Relaxed point defects in LiCu4BeMg9Ga5Te20 (I-4)

Each is one defect in a periodic cell, named by the atoms that it adds and removes. Nearby atoms may have rearranged, and its site needn't be the most stable one. Unless it was free, the lattice is the bulk crystal's, which may come from another functional.

Be in place of one Te atom (Be3Cu8Ga10Li2Mg18Te39, charge +2), loosely relaxed in r2SCAN+rVV10:
80
Lattice="0 0 12.2902 13.8947 0 0 0 13.8947 0" pbc="T T T"
Cu 2.792 5.486 0.019
Cu 10.995 8.366 0.006
Te 4.917 6.312 1.242
Te 8.936 7.513 1.298
Te 3.494 10.408 1.424
Te 7.501 11.89 1.359
Te 6.373 2.051 1.475
Te 10.309 3.471 1.491
Te 12.976 9.062 1.527
Te 0.933 4.562 1.568
Te 11.943 13.172 1.617
Ga 4.183 8.28 2.786
Ga 9.699 5.564 2.94
Mg 8.3 9.716 2.915
Ga 1.454 2.331 2.986
Mg 5.662 4.276 2.998
Mg 13.887 6.824 2.957
Ga 7.013 13.877 2.963
Ga 12.449 11.085 3.128
Mg 11.11 1.401 3.211
Be 3.303 1.368 3.886
Mg 3.039 11.024 4.091
Te 4.753 13.38 4.408
Te 11.736 6.074 4.527
Te 2.145 7.841 4.463
Te 6.036 9.183 4.474
Te 7.728 5.058 4.594
Te 10.381 10.483 4.61
Te 8.889 0.537 4.689
Te 3.543 3.606 4.699
Te 0.486 11.926 4.736
Te 13.334 2.057 4.774
Cu 12.407 4.101 6.037
Cu 1.405 9.849 6.004
Be 13.842 0.046 6.111
Cu 4.083 1.458 6.077
Mg 8.228 2.817 6.134
Li 6.891 7.154 6.084
Mg 11.145 8.277 6.111
Cu 9.824 12.489 6.104
Mg 2.693 5.785 6.274
Mg 5.675 11.309 6.266
Te 2.017 0.584 7.397
Te 11.844 13.344 7.449
Te 10.477 3.47 7.611
Te 0.441 4.951 7.557
Te 13.407 8.976 7.555
Te 3.395 10.456 7.559
Te 6.032 2.109 7.69
Te 4.958 6.221 7.725
Te 8.955 7.718 7.705
Te 7.909 11.781 7.72
Mg 1.323 2.773 9.019
Ga 2.697 12.519 9.047
Ga 11.129 1.413 9.09
Mg 12.494 11.143 9.051
Ga 13.859 6.953 9.204
Ga 5.509 4.173 9.273
Mg 9.701 5.566 9.292
Mg 4.173 8.329 9.319
Ga 8.374 9.694 9.306
Mg 6.97 13.893 9.253
Te 9.115 0.916 10.733
Te 13.151 2.004 10.674
Te 3.403 3.541 10.734
Te 0.744 11.898 10.66
Te 4.748 12.927 10.686
Te 11.859 6.422 10.83
Te 1.999 7.442 10.81
Te 10.435 10.358 10.771
Te 7.488 4.89 10.898
Te 6.375 8.983 10.917
Mg 4.396 1.363 12.031
Cu 8.337 2.877 12.247
Be 6.945 6.933 12.217
Mg 1.259 9.681 12.236
Mg 12.559 4.169 12.284
Cu 5.532 11.003 12.259
Mg 9.8 12.606 12.253
Li 0.028 13.891 12.275

Be in place of one Te atom (Be3Cu8Ga10Li2Mg18Te39, charge -2), loosely relaxed in r2SCAN+rVV10:
80
Lattice="0 0 12.2902 13.8947 0 0 0 13.8947 0" pbc="T T T"
Cu 11.067 8.366 0.038
Cu 5.496 11.024 0.015
Mg 9.719 12.547 0.013
Mg 12.575 4.151 0.053
Be 6.889 6.871 0.101
Mg 1.415 9.697 0.065
Cu 3.267 5.36 0.484
Be 4.931 6.71 1.019
Te 8.999 7.522 1.313
Te 6.386 2.019 1.408
Te 10.329 3.471 1.519
Te 7.473 11.878 1.477
Te 1.984 0.77 1.618
Te 0.887 4.773 1.6
Te 13.031 9.104 1.575
Te 3.529 10.512 1.579
Te 11.889 13.146 1.624
Mg 5.084 4.445 2.282
Ga 4.286 8.115 2.681
Ga 6.929 0.033 3.048
Ga 9.59 5.556 2.974
Mg 8.283 9.66 3.004
Mg 0.006 6.941 3.145
Mg 11.141 1.4 3.208
Ga 1.408 2.775 3.224
Ga 12.498 11.121 3.195
Mg 2.742 12.547 3.229
Te 7.387 4.929 4.239
Te 2.184 7.87 4.544
Te 6.146 8.952 4.545
Te 3.53 3.45 4.575
Te 11.662 6.047 4.594
Te 8.94 0.57 4.685
Te 10.436 10.459 4.67
Te 4.942 13.4 4.71
Te 13.332 2.04 4.857
Te 0.559 11.839 4.864
Mg 8.146 2.9 5.986
Cu 4.096 1.484 6.149
Mg 2.771 5.673 6.083
Li 6.974 6.906 6.067
Cu 1.436 9.754 6.149
Mg 5.654 11.111 6.117
Cu 9.816 12.493 6.127
Cu 12.468 4.119 6.156
Mg 11.18 8.252 6.226
Be 13.893 13.884 6.168
Te 2.058 0.538 7.465
Te 11.856 13.317 7.49
Te 10.42 3.474 7.581
Te 0.568 4.922 7.621
Te 6.057 2.211 7.698
Te 8.957 7.7 7.747
Te 13.447 8.898 7.717
Te 3.44 10.368 7.663
Te 7.855 11.78 7.666
Te 4.933 6.212 7.758
Ga 11.094 1.417 9.084
Mg 1.427 2.729 9.096
Mg 12.509 11.106 9.13
Ga 2.779 12.444 9.106
Mg 6.951 0.025 9.17
Mg 9.735 5.571 9.324
Ga 8.245 9.724 9.341
Ga 5.539 4.214 9.356
Ga 0.157 6.878 9.37
Mg 4.215 8.303 9.434
Te 9.104 0.872 10.729
Te 13.123 2.021 10.652
Te 0.775 11.84 10.699
Te 4.825 12.959 10.694
Te 3.471 3.506 10.823
Te 10.404 10.341 10.787
Te 7.553 4.913 10.944
Te 11.927 6.403 10.873
Te 2.205 7.306 11.118
Te 6.382 8.907 11.089
Mg 4.175 1.244 12.266
Cu 8.36 2.844 12.251
Li 13.891 13.887 12.27

Be in place of one Te atom (Be3Cu8Ga10Li2Mg18Te39, charge -4), loosely relaxed in r2SCAN+rVV10:
80
Lattice="0 0 12.2902 13.8947 0 0 0 13.8947 0" pbc="T T T"
Mg 1.468 9.659 0.145
Cu 5.417 10.976 0.146
Be 6.886 6.604 0.234
Cu 3.329 5.102 0.509
Be 4.718 6.874 0.873
Te 6.391 2.069 1.434
Te 8.959 7.445 1.357
Te 7.466 11.917 1.434
Te 10.388 3.471 1.47
Te 12.989 9.074 1.535
Te 1.995 0.8 1.572
Te 0.927 4.767 1.598
Te 11.917 13.135 1.576
Te 3.461 10.61 1.742
Mg 5.347 4.733 2.247
Ga 4.231 8.138 2.694
Mg 8.219 9.667 2.936
Ga 6.955 0.068 3.038
Ga 9.672 5.516 2.997
Mg 11.208 1.407 3.139
Mg 0.02 6.956 3.127
Ga 1.453 2.792 3.226
Ga 12.503 11.1 3.156
Mg 2.729 12.69 3.298
Te 7.48 4.907 4.305
Te 3.61 3.484 4.512
Te 6.132 8.948 4.539
Te 10.357 10.526 4.545
Te 8.996 0.635 4.619
Te 11.697 6.037 4.598
Te 2.186 7.845 4.566
Te 4.983 13.431 4.732
Te 13.358 2.034 4.829
Te 0.552 11.882 4.833
Mg 8.194 2.875 6.047
Cu 4.092 1.531 6.137
Mg 2.702 5.594 6.102
Li 6.936 6.898 6.094
Mg 10.967 8.289 6.119
Cu 1.401 9.78 6.111
Mg 5.662 11.111 6.144
Cu 9.849 12.56 6.053
Be 0.003 0.001 6.165
Cu 12.5 4.099 6.158
Te 13.211 9.037 7.415
Te 2.069 0.541 7.476
Te 11.862 13.342 7.478
Te 10.437 3.507 7.609
Te 0.528 4.981 7.63
Te 7.891 11.85 7.567
Te 6.06 2.207 7.71
Te 3.422 10.302 7.679
Te 4.873 6.205 7.789
Te 8.864 7.709 7.753
Mg 1.378 2.805 9.032
Ga 11.109 1.432 9.076
Mg 12.417 11.045 9.06
Ga 2.762 12.398 9.105
Mg 6.959 13.875 9.132
Mg 9.779 5.675 9.331
Ga 5.534 4.209 9.361
Ga 0.444 7.305 9.376
Mg 4.163 8.248 9.542
Ga 7.928 9.754 9.461
Te 9.116 0.831 10.711
Te 13.145 1.994 10.659
Te 0.748 11.708 10.652
Te 4.845 12.86 10.691
Te 3.49 3.406 10.809
Te 11.974 6.435 10.795
Te 10.356 10.303 10.756
Te 7.581 4.838 10.932
Te 6.133 8.632 11.491
Te 2.619 7.272 11.613
Mg 12.606 4.233 12.247
Li 0.038 13.805 12.209
Mg 4.243 1.174 12.269
Cu 8.389 2.773 12.255
Cu 10.997 8.302 12.273
Mg 9.76 12.49 12.255

Be in place of one Te atom (Be3Cu8Ga10Li2Mg18Te39, charge +1, atomic moments summing to 0.3 μB), relaxed in r2SCAN+rVV10:
80
Lattice="0 0 12.2902 13.8947 0 0 0 13.8947 0" pbc="T T T"
Li 0.297 0.087 0.12
Mg 3.796 1.251 0.265
Te 4.922 6.31 1.233
Te 6.323 2 1.324
Te 8.957 7.517 1.285
Te 7.505 11.89 1.347
Te 3.518 10.397 1.407
Te 10.325 3.481 1.462
Te 12.996 9.057 1.54
Te 12.003 13.177 1.546
Te 0.95 4.537 1.592
Ga 4.196 8.277 2.791
Ga 6.992 0.03 2.907
Mg 5.742 4.208 2.901
Ga 9.727 5.562 2.931
Mg 8.3 9.718 2.899
Ga 1.43 2.232 2.954
Mg 0.018 6.807 2.968
Ga 12.444 11.111 3.106
Mg 11.099 1.375 3.16
Be 3.237 1.314 3.892
Mg 3.012 11.083 4.041
Te 4.751 13.384 4.395
Te 11.752 6.08 4.539
Te 2.161 7.841 4.478
Te 6.059 9.167 4.479
Te 8.885 0.536 4.648
Te 3.632 3.581 4.605
Te 7.748 5.039 4.56
Te 10.374 10.503 4.597
Te 0.471 11.938 4.739
Te 13.271 2.05 4.756
Cu 1.424 9.866 5.995
Be 13.822 0.069 6.115
Cu 4.064 1.47 6.075
Mg 8.245 2.806 6.122
Cu 12.408 4.099 6.062
Li 6.89 7.114 6.075
Mg 11.155 8.299 6.1
Cu 9.792 12.497 6.113
Mg 2.724 5.695 6.203
Mg 5.671 11.31 6.246
Te 2.005 0.599 7.407
Te 11.83 13.342 7.454
Te 10.475 3.474 7.632
Te 0.472 4.927 7.554
Te 13.421 8.98 7.554
Te 3.396 10.49 7.575
Te 6.037 2.118 7.669
Te 4.939 6.204 7.72
Te 8.961 7.729 7.688
Te 7.876 11.822 7.747
Ga 11.144 1.413 9.108
Mg 1.368 2.78 9.083
Mg 12.512 11.152 9.062
Ga 2.72 12.551 9.1
Ga 13.893 6.944 9.186
Mg 6.898 0.042 9.31
Ga 5.483 4.154 9.292
Mg 9.707 5.584 9.296
Mg 4.171 8.334 9.294
Ga 8.365 9.709 9.291
Te 9.117 0.916 10.726
Te 13.173 1.964 10.698
Te 0.729 11.931 10.685
Te 3.455 3.452 10.801
Te 11.888 6.414 10.818
Te 2.015 7.433 10.815
Te 10.438 10.349 10.758
Te 4.685 13.08 10.776
Te 7.489 4.914 10.882
Te 6.368 9.008 10.906
Cu 8.346 2.89 12.221
Be 6.945 6.95 12.21
Mg 1.265 9.692 12.22
Cu 5.52 11.077 12.194
Mg 9.806 12.604 12.242
Mg 12.603 4.159 12.275
Cu 2.804 5.439 12.287
Cu 11.029 8.364 12.288

Be in place of one Te atom (Be3Cu8Ga10Li2Mg18Te39, charge -1, atomic moments summing to 0.5 μB), loosely relaxed in r2SCAN+rVV10:
80
Lattice="0 0 12.2902 13.8947 0 0 0 13.8947 0" pbc="T T T"
Be 6.904 6.859 -0.001
Cu 11.027 8.357 0.049
Cu 5.484 11.042 0.018
Mg 9.703 12.562 0.019
Mg 12.638 4.162 0.061
Mg 1.387 9.698 0.063
Cu 3.338 5.359 0.377
Be 4.874 6.768 1.13
Te 8.942 7.5 1.324
Te 6.409 1.992 1.402
Te 10.368 3.47 1.509
Te 7.462 11.877 1.477
Te 1.983 0.776 1.614
Te 0.982 4.805 1.585
Te 12.999 9.103 1.574
Te 3.508 10.54 1.574
Te 11.877 13.14 1.625
Mg 5.145 4.384 2.307
Ga 4.277 8.228 2.75
Ga 9.601 5.529 2.97
Mg 8.286 9.676 3.009
Ga 6.929 0.021 3.07
Mg 0.011 6.948 3.124
Mg 11.135 1.388 3.221
Ga 1.422 2.782 3.216
Ga 12.479 11.123 3.2
Mg 2.729 12.568 3.246
Te 7.402 4.915 4.245
Te 2.192 7.88 4.536
Te 3.549 3.454 4.564
Te 11.669 6.045 4.58
Te 6.154 8.971 4.567
Te 8.938 0.545 4.71
Te 10.426 10.453 4.686
Te 4.939 13.398 4.721
Te 13.339 2.054 4.847
Te 0.544 11.841 4.859
Mg 8.154 2.882 5.996
Cu 4.092 1.484 6.147
Mg 2.777 5.67 6.075
Li 6.962 6.897 6.06
Cu 1.422 9.76 6.134
Mg 5.642 11.123 6.143
Cu 12.467 4.12 6.153
Mg 11.186 8.243 6.221
Cu 9.803 12.47 6.168
Be 13.891 13.892 6.16
Te 2.05 0.551 7.463
Te 11.856 13.324 7.49
Te 10.422 3.482 7.585
Te 0.569 4.931 7.615
Te 6.057 2.191 7.691
Te 4.935 6.206 7.748
Te 13.445 8.897 7.714
Te 3.414 10.387 7.65
Te 7.848 11.728 7.72
Te 8.956 7.673 7.752
Ga 11.101 1.422 9.085
Mg 1.411 2.736 9.099
Mg 12.502 11.109 9.119
Ga 2.754 12.454 9.103
Mg 6.948 0.018 9.189
Ga 5.537 4.197 9.323
Mg 9.755 5.557 9.347
Ga 8.313 9.677 9.343
Ga 0.146 6.879 9.36
Mg 4.188 8.314 9.382
Te 9.107 0.879 10.724
Te 13.125 2.019 10.661
Te 0.756 11.841 10.699
Te 4.806 12.956 10.685
Te 3.494 3.485 10.811
Te 10.401 10.334 10.806
Te 7.536 4.891 10.944
Te 11.934 6.404 10.889
Te 6.354 8.948 11.032
Te 2.206 7.328 11.09
Mg 4.182 1.225 12.275
Cu 8.387 2.84 12.265
Li 13.883 13.883 12.276

Ga in place of one Te atom (Be2Cu8Ga11Li2Mg18Te39, charge +3), relaxed in r2SCAN+rVV10:
80
Lattice="0 0 12.2902 13.8947 0 0 0 13.8947 0" pbc="T T T"
Cu 11.002 8.374 0.017
Cu 5.589 11.003 0.013
Te 4.94 6.336 1.248
Te 8.955 7.514 1.308
Te 7.552 11.91 1.392
Te 6.39 2.025 1.517
Te 10.299 3.491 1.482
Te 0.893 4.727 1.496
Te 12.991 9.111 1.502
Te 3.53 10.487 1.482
Te 12.09 13.24 1.67
Ga 4.213 8.311 2.773
Mg 8.277 9.707 2.916
Ga 1.12 0.148 2.966
Mg 5.544 4.225 2.972
Ga 9.631 5.548 2.953
Mg 13.825 6.933 2.998
Ga 6.867 13.816 3.041
Ga 12.425 11.066 3.139
Mg 10.983 1.419 3.198
Ga 1.228 3.05 3.437
Mg 3.266 10.955 4.24
Te 2.16 7.836 4.439
Te 11.696 6.064 4.531
Te 6.052 9.126 4.507
Te 4.714 13.392 4.539
Te 7.647 5.011 4.573
Te 10.381 10.491 4.618
Te 8.841 0.505 4.69
Te 3.452 3.38 4.676
Te 0.521 11.92 4.775
Te 13.2 2.046 4.904
Mg 8.209 2.794 6.122
Mg 2.765 5.689 6.143
Li 6.962 7.124 6.093
Mg 11.161 8.281 6.121
Cu 1.534 9.767 6.059
Cu 9.847 12.501 6.109
Cu 4.088 1.39 6.195
Cu 12.385 4.203 6.162
Mg 5.783 11.397 6.181
Be 13.879 0.017 6.27
Te 2.027 0.585 7.489
Te 13.437 9.017 7.532
Te 3.501 10.48 7.545
Te 11.84 13.348 7.493
Te 10.444 3.468 7.633
Te 0.506 4.989 7.55
Te 6.032 2.14 7.712
Te 4.975 6.226 7.662
Te 8.991 7.74 7.729
Te 7.968 11.767 7.73
Mg 1.333 2.808 9.047
Ga 11.125 1.433 9.127
Mg 12.505 11.135 9.089
Ga 2.745 12.491 9.072
Ga 0.005 6.991 9.188
Mg 7.005 13.881 9.206
Ga 5.53 4.232 9.255
Mg 9.699 5.587 9.307
Mg 4.216 8.324 9.278
Ga 8.387 9.707 9.339
Te 13.146 2.056 10.69
Te 3.429 3.574 10.727
Te 0.783 11.859 10.662
Te 4.813 12.897 10.675
Te 9.117 0.919 10.753
Te 11.88 6.476 10.798
Te 2.035 7.474 10.795
Te 10.446 10.386 10.812
Te 7.498 4.896 10.913
Te 6.384 8.98 10.926
Mg 4.632 1.423 11.856
Li 0.102 0.023 12.157
Be 6.971 6.939 12.219
Cu 8.302 2.861 12.269
Mg 12.49 4.219 12.257
Cu 2.857 5.539 12.281
Mg 1.342 9.695 12.276
Mg 9.844 12.646 12.289

Ga in place of one Te atom (Be2Cu8Ga11Li2Mg18Te39, charge -1), loosely relaxed in r2SCAN+rVV10:
80
Lattice="0 0 12.2902 13.8947 0 0 0 13.8947 0" pbc="T T T"
Mg 12.576 4.15 0.046
Cu 11.103 8.399 0.03
Mg 9.719 12.57 0.006
Mg 1.431 9.68 0.068
Cu 3.208 5.257 0.483
Ga 5.084 6.625 1.106
Te 9.027 7.564 1.293
Te 6.39 1.973 1.394
Te 10.327 3.474 1.511
Te 7.491 11.87 1.477
Te 1.981 0.767 1.627
Te 0.881 4.759 1.628
Te 13.047 9.12 1.579
Te 3.567 10.505 1.561
Te 11.887 13.155 1.617
Mg 4.946 4.172 2.419
Ga 4.251 8.212 2.815
Ga 9.563 5.556 2.936
Mg 8.303 9.678 3.012
Ga 6.928 0.006 3.061
Mg 13.869 6.943 3.139
Mg 11.11 1.392 3.206
Ga 1.354 2.741 3.248
Ga 12.498 11.141 3.192
Mg 2.741 12.534 3.227
Te 7.337 4.945 4.182
Te 11.627 6.041 4.577
Te 2.154 7.877 4.559
Te 6.17 8.97 4.576
Te 8.92 0.576 4.698
Te 3.44 3.397 4.673
Te 10.448 10.469 4.676
Te 4.935 13.386 4.713
Te 13.287 2.029 4.871
Te 0.555 11.847 4.863
Mg 8.123 2.928 5.957
Cu 12.439 4.123 6.15
Mg 2.755 5.688 6.111
Li 6.973 6.889 6.056
Mg 5.644 11.123 6.147
Cu 9.816 12.5 6.128
Cu 4.093 1.428 6.199
Mg 11.207 8.256 6.208
Cu 1.419 9.772 6.154
Be 13.883 13.882 6.176
Te 2.04 0.526 7.49
Te 11.85 13.319 7.494
Te 10.398 3.479 7.571
Te 0.545 4.919 7.619
Te 6.063 2.211 7.693
Te 4.937 6.216 7.746
Te 8.978 7.696 7.724
Te 13.457 8.892 7.727
Te 3.424 10.374 7.66
Te 7.866 11.78 7.675
Ga 11.087 1.425 9.077
Mg 1.412 2.73 9.1
Mg 12.542 11.122 9.122
Ga 2.762 12.435 9.117
Mg 6.959 0.036 9.179
Ga 5.548 4.219 9.336
Mg 9.763 5.574 9.321
Ga 8.361 9.739 9.277
Ga 0.156 6.866 9.367
Mg 4.213 8.312 9.405
Te 9.101 0.897 10.733
Te 13.113 2.024 10.651
Te 0.781 11.832 10.726
Te 4.82 12.964 10.678
Te 3.488 3.493 10.812
Te 10.436 10.362 10.779
Te 7.56 4.932 10.927
Te 11.941 6.415 10.884
Te 6.438 9.023 10.945
Te 2.224 7.298 11.113
Be 7.013 7.003 12.234
Li 13.889 0 12.269
Mg 4.163 1.222 12.259
Cu 8.354 2.869 12.253
Cu 5.531 11.051 12.282

Ga in place of one Te atom (Be2Cu8Ga11Li2Mg18Te39, charge -3), loosely relaxed in r2SCAN+rVV10:
80
Lattice="0 0 12.2902 13.8947 0 0 0 13.8947 0" pbc="T T T"
Cu 11.092 8.321 0.013
Mg 1.561 9.591 0.138
Cu 3.295 4.969 0.658
Ga 5.003 6.621 1.05
Te 9.002 7.544 1.302
Te 6.4 2.002 1.441
Te 7.477 11.906 1.44
Te 10.343 3.479 1.48
Te 13.059 9.106 1.542
Te 1.986 0.774 1.605
Te 0.874 4.729 1.637
Te 11.902 13.168 1.568
Te 3.606 10.575 1.663
Mg 5.12 4.307 2.541
Ga 4.244 8.173 2.805
Ga 9.587 5.545 2.939
Mg 8.227 9.679 2.946
Ga 6.942 0.018 3.069
Mg 13.886 6.946 3.136
Ga 12.51 11.138 3.142
Mg 11.131 1.399 3.165
Ga 1.361 2.737 3.254
Mg 2.766 12.609 3.253
Te 7.429 4.926 4.309
Te 10.362 10.553 4.539
Te 11.626 6.041 4.561
Te 2.159 7.869 4.571
Te 6.171 8.964 4.595
Te 8.95 0.595 4.686
Te 3.456 3.383 4.673
Te 0.555 11.901 4.806
Te 4.967 13.391 4.761
Te 13.276 2.022 4.854
Mg 8.172 2.897 6.043
Cu 12.468 4.128 6.148
Mg 2.651 5.629 6.13
Li 6.915 6.899 6.119
Mg 11.019 8.321 6.057
Cu 1.364 9.808 6.1
Cu 9.807 12.512 6.122
Cu 4.073 1.432 6.23
Mg 5.603 11.085 6.187
Be 13.865 13.891 6.161
Te 13.211 9.028 7.427
Te 2.01 0.526 7.508
Te 11.836 13.34 7.498
Te 10.42 3.514 7.604
Te 0.477 5.012 7.639
Te 6.054 2.214 7.719
Te 8.928 7.692 7.744
Te 3.363 10.321 7.682
Te 7.853 11.782 7.67
Te 4.858 6.204 7.76
Mg 1.352 2.832 9.027
Mg 12.514 11.08 9.036
Ga 11.102 1.453 9.084
Ga 2.719 12.408 9.122
Mg 6.937 0.023 9.187
Ga 8.366 9.749 9.3
Ga 5.521 4.234 9.362
Mg 9.831 5.633 9.382
Ga 0.522 7.333 9.393
Mg 4.174 8.267 9.497
Te 9.094 0.89 10.722
Te 13.13 2.006 10.666
Te 0.768 11.683 10.718
Te 4.789 12.954 10.68
Te 3.462 3.443 10.802
Te 12.027 6.457 10.806
Te 10.457 10.344 10.786
Te 7.564 4.931 10.914
Te 6.463 9.017 10.952
Te 2.796 7.241 11.645
Li 0.039 13.821 12.212
Mg 4.191 1.239 12.283
Cu 8.347 2.864 12.252
Mg 12.57 4.23 12.264
Be 6.977 6.97 12.26
Cu 5.506 11.033 12.277
Mg 9.73 12.558 12.269

Ga in place of one Te atom (Be2Cu8Ga11Li2Mg18Te39, charge +2, atomic moments summing to 0.6 μB), relaxed in r2SCAN+rVV10:
80
Lattice="0 0 12.2902 13.8947 0 0 0 13.8947 0" pbc="T T T"
Li 0.161 0.092 0.016
Mg 12.547 4.222 0.006
Cu 2.768 5.522 0.035
Cu 10.991 8.382 0.034
Cu 5.526 11.009 0.022
Mg 9.804 12.644 0.011
Te 4.906 6.324 1.246
Te 8.929 7.534 1.328
Te 7.496 11.915 1.395
Te 6.366 2.061 1.493
Te 10.306 3.494 1.499
Te 12.987 9.087 1.535
Te 3.482 10.51 1.518
Te 0.909 4.602 1.578
Te 12.009 13.238 1.601
Ga 2.194 13.645 2.733
Ga 4.169 8.292 2.773
Mg 8.302 9.746 2.937
Mg 5.51 4.229 3.023
Ga 9.644 5.558 2.961
Mg 13.849 6.843 2.98
Ga 6.856 13.862 3.014
Ga 12.48 11.138 3.098
Mg 11.05 1.405 3.228
Ga 1.416 2.48 3.203
Mg 3.303 10.826 4.327
Te 2.129 7.854 4.468
Te 6.03 9.16 4.503
Te 4.658 13.422 4.518
Te 7.646 5.035 4.572
Te 11.691 6.085 4.55
Te 10.431 10.534 4.605
Te 8.815 0.534 4.681
Te 3.429 3.415 4.669
Te 0.598 12.011 4.689
Te 13.244 2.059 4.866
Cu 1.442 9.868 6.02
Mg 8.205 2.822 6.133
Cu 12.397 4.156 6.113
Mg 2.729 5.663 6.129
Li 6.924 7.134 6.1
Mg 11.151 8.315 6.119
Cu 9.832 12.53 6.095
Be 13.845 0.071 6.192
Cu 4.079 1.449 6.191
Mg 5.733 11.391 6.231
Te 2.002 0.617 7.47
Te 11.838 13.344 7.481
Te 10.452 3.477 7.631
Te 0.469 5.019 7.554
Te 13.409 9.056 7.556
Te 3.439 10.491 7.564
Te 6.035 2.141 7.725
Te 4.937 6.224 7.668
Te 8.97 7.747 7.725
Te 7.948 11.783 7.727
Mg 1.301 2.831 9.04
Ga 11.13 1.43 9.118
Mg 12.483 11.173 9.118
Ga 2.69 12.54 9.073
Mg 6.996 0.004 9.231
Ga 13.881 7.015 9.199
Ga 5.512 4.232 9.264
Mg 9.704 5.59 9.308
Mg 4.179 8.32 9.285
Ga 8.362 9.71 9.34
Te 13.14 2.048 10.7
Te 3.403 3.595 10.731
Te 0.75 11.922 10.703
Te 4.782 12.912 10.67
Te 9.114 0.93 10.753
Te 11.87 6.471 10.821
Te 2.012 7.49 10.818
Te 10.413 10.382 10.819
Te 7.488 4.913 10.914
Te 6.349 8.991 10.931
Mg 4.546 1.424 11.888
Be 6.945 6.95 12.234
Cu 8.32 2.885 12.27
Mg 1.292 9.719 12.276

Ga in place of one Cu atom (Be2Cu7Ga11Li2Mg18Te40, charge +2), relaxed in r2SCAN+rVV10:
80
Lattice="0 0 12.2902 13.8947 0 0 0 13.8947 0" pbc="T T T"
Li 13.855 0.015 0.007
Cu 2.848 5.48 0.037
Cu 11.065 8.365 0.039
Mg 4.159 1.372 0.072
Be 6.959 6.919 0.071
Te 4.904 6.359 1.324
Te 9.005 7.486 1.327
Te 6.454 2.029 1.426
Te 10.374 3.473 1.498
Te 3.5 10.392 1.528
Te 7.526 11.885 1.498
Te 1.978 0.756 1.595
Te 0.898 4.782 1.578
Te 13.009 9.113 1.579
Te 11.855 13.145 1.613
Mg 5.564 4.173 2.974
Ga 9.705 5.511 2.983
Ga 4.241 8.263 3.015
Mg 8.387 9.613 2.99
Ga 6.895 0.093 3.12
Mg 13.886 6.933 3.075
Mg 11.144 1.401 3.203
Ga 1.398 2.763 3.194
Ga 12.477 11.143 3.176
Mg 2.727 12.587 3.229
Te 7.693 4.931 4.552
Te 11.725 6.048 4.582
Te 2.167 7.861 4.567
Te 6.215 8.962 4.553
Te 8.951 0.506 4.683
Te 3.471 3.412 4.653
Te 10.424 10.483 4.66
Te 4.916 13.389 4.713
Te 13.337 2.033 4.83
Te 0.554 11.854 4.812
Mg 8.249 2.755 6.149
Cu 12.456 4.09 6.109
Mg 2.76 5.638 6.143
Li 6.956 6.94 6.147
Cu 1.422 9.805 6.11
Mg 5.638 11.139 6.14
Be 0 13.89 6.144
Cu 4.079 1.45 6.187
Mg 11.135 8.25 6.153
Cu 9.814 12.475 6.165
Te 2.042 0.555 7.481
Te 11.853 13.345 7.467
Te 10.474 3.483 7.626
Te 0.512 4.939 7.574
Te 13.384 8.953 7.591
Te 3.413 10.409 7.624
Te 6.034 2.163 7.726
Te 4.945 6.192 7.739
Te 7.849 11.755 7.691
Te 8.948 7.699 7.764
Ga 11.162 1.437 9.093
Mg 1.372 2.773 9.081
Mg 12.504 11.135 9.06
Ga 2.661 12.43 9.068
Mg 7.034 0.039 9.188
Ga 13.878 6.929 9.203
Ga 5.528 4.197 9.333
Mg 9.719 5.55 9.349
Mg 4.099 8.289 9.293
Ga 8.445 9.755 9.268
Te 9.13 0.941 10.722
Te 13.153 2.015 10.681
Te 0.722 11.889 10.705
Te 4.782 13.05 10.697
Te 3.464 3.522 10.785
Te 11.885 6.427 10.839
Te 1.999 7.422 10.842
Te 10.448 10.347 10.809
Te 6.384 8.955 10.907
Te 7.497 4.937 10.963
Mg 1.254 9.668 12.217
Mg 9.762 12.616 12.212
Cu 8.406 2.902 12.256
Mg 12.594 4.186 12.286
Ga 5.53 11.061 12.281

Ga in place of one Mg atom (Be2Cu8Ga11Li2Mg17Te40, charge -1), relaxed in r2SCAN+rVV10:
80
Lattice="0 0 12.2902 13.8947 0 0 0 13.8947 0" pbc="T T T"
Cu 8.392 2.839 0.014
Be 6.947 6.951 0.024
Cu 11.01 8.377 0.046
Mg 1.3 9.689 0.012
Mg 9.693 12.592 0.022
Cu 2.819 5.518 0.061
Te 4.891 6.398 1.33
Te 6.412 1.975 1.438
Te 8.964 7.517 1.362
Te 10.39 3.458 1.505
Te 3.522 10.423 1.514
Te 7.449 11.861 1.464
Te 1.966 0.718 1.593
Te 0.842 4.76 1.561
Te 12.978 9.095 1.575
Te 11.882 13.16 1.596
Mg 5.549 4.172 2.905
Ga 9.704 5.525 2.968
Ga 4.183 8.36 2.987
Mg 8.317 9.703 2.986
Mg 13.871 6.921 3.075
Ga 6.927 13.875 3.084
Mg 11.138 1.379 3.224
Ga 1.385 2.734 3.164
Ga 12.483 11.142 3.167
Mg 2.742 12.513 3.213
Te 7.675 4.908 4.525
Te 3.464 3.414 4.605
Te 11.71 6.047 4.599
Te 2.142 7.826 4.582
Te 6.182 8.949 4.583
Te 8.94 0.509 4.703
Te 10.414 10.489 4.651
Te 4.915 13.389 4.718
Te 13.332 2.03 4.846
Te 0.543 11.848 4.821
Cu 12.413 4.087 6.132
Cu 1.408 9.787 6.118
Cu 4.031 1.455 6.227
Mg 8.231 2.751 6.156
Mg 2.665 5.611 6.181
Li 6.918 6.901 6.169
Mg 11.132 8.272 6.162
Mg 5.596 11.132 6.171
Cu 9.791 12.463 6.19
Be 13.862 13.864 6.168
Te 1.989 0.447 7.496
Te 11.826 13.346 7.499
Te 0.412 4.956 7.639
Te 13.347 9.014 7.626
Te 10.436 3.457 7.651
Te 3.398 10.342 7.663
Te 7.828 11.721 7.72
Te 6.051 2.147 7.768
Te 4.905 6.129 7.779
Te 8.947 7.687 7.75
Ga 2.773 3.185 8.048
Mg 12.5 11.183 9.133
Ga 2.721 12.416 9.122
Ga 11.243 1.46 9.185
Ga 13.834 6.96 9.209
Mg 9.735 5.559 9.342
Ga 8.349 9.692 9.333
Mg 6.973 13.88 9.257
Mg 4.173 8.267 9.361
Ga 5.555 4.179 9.453
Te 13.363 2.115 10.453
Te 9.143 0.904 10.738
Te 4.772 12.975 10.712
Te 1.971 7.454 10.844
Te 10.404 10.361 10.813
Te 0.734 11.889 10.754
Te 3.445 3.53 10.853
Te 11.867 6.426 10.887
Te 7.561 4.921 11.011
Te 6.371 8.97 10.966
Li 13.817 0.151 12.193
Mg 12.6 4.065 12.181
Mg 4.149 1.283 12.287
Cu 5.497 11.029 12.263
